Relaxed crystal structures

Ba6AgO2 (C2/c), relaxed in r2SCAN+rVV10:
{"group": "C2/c", "cell": {"a": 15.276, "b": 14.128, "c": 7.7, "beta": 104.53}, "sites": [["Ba", "8f", 0.1236, 0.2202, 0.1203], ["Ba", "8f", 0.1307, 0.4116, 0.6608], ["Ba", "8f", 0.153, 0.0618, 0.5739], ["Ag", "4e", 0, 0.3992, 0.25], ["O", "8f", 0.2022, 0.0793, 0.2798]]}

NiTa2O6 (P42/mnm), relaxed in r2SCAN+rVV10:
{"group": "P4_2/mnm", "cell": {"a": 4.712, "c": 9.072}, "sites": [["Ni", "2a", 0, 0, 0], ["Ta", "4e", 0, 0, 0.3314], ["O", "4f", 0.3084, 0.3084, 0], ["O", "8j", 0.2975, 0.2975, 0.3268]]}

CuRuO4 (Pnc2), relaxed in r2SCAN+rVV10:
{"group": "Pnc2", "cell": {"a": 4.887, "b": 4.372, "c": 5.552}, "sites": [["Cu", "2a", 0, 0, 0], ["Ru", "2b", 0.5, 0, 0.3154], ["O", "4c", 0.1784, 0.2303, 0.2706], ["O", "4c", 0.3345, 0.7452, 0.5494]]}

CuRuO4 (Cmmm), relaxed in r2SCAN+rVV10:
{"group": "Cmmm", "cell": {"a": 6.28, "b": 6.192, "c": 3.077}, "sites": [["Cu", "2a", 0, 0, 0], ["Ru", "2c", 0.5, 0, 0.5], ["O", "4g", 0.3045, 0, 0], ["O", "4j", 0, 0.2069, 0.5]]}

Mn3Co4Al (I4/mmm), relaxed in r2SCAN+rVV10:
{"group": "I4/mmm", "cell": {"a": 3.989, "c": 11.35}, "sites": [["Mn", "2a", 0, 0, 0], ["Mn", "4e", 0, 0, 0.2507], ["Co", "8g", 0, 0.5, 0.1279], ["Al", "2b", 0, 0, 0.5]]}

MnPt2Al4 (R-3m), relaxed in r2SCAN+rVV10:
{"group": "R-3m", "cell": {"a": 4.257, "c": 20.433}, "sites": [["Mn", "3a", 0, 0, 0], ["Pt", "6c", 0, 0, 0.2535], ["Al", "6c", 0, 0, 0.1303], ["Al", "6c", 0, 0, 0.3858]]}

Gd2ZnBi4 (P-4m2), relaxed in r2SCAN+rVV10:
{"group": "P-4m2", "cell": {"a": 4.493, "c": 9.808}, "sites": [["Gd", "2g", 0, 0.5, 0.2421], ["Zn", "1a", 0, 0, 0], ["Bi", "1c", 0.5, 0.5, 0.5], ["Bi", "1d", 0, 0, 0.5], ["Bi", "2g", 0, 0.5, 0.8408]]}

ZnRuO4 (Cmmm), relaxed in r2SCAN+rVV10:
{"group": "Cmmm", "cell": {"a": 6.417, "b": 6.339, "c": 3.086}, "sites": [["Zn", "2a", 0, 0, 0], ["Ru", "2c", 0.5, 0, 0.5], ["O", "4g", 0.3075, 0, 0], ["O", "4j", 0, 0.2174, 0.5]]}
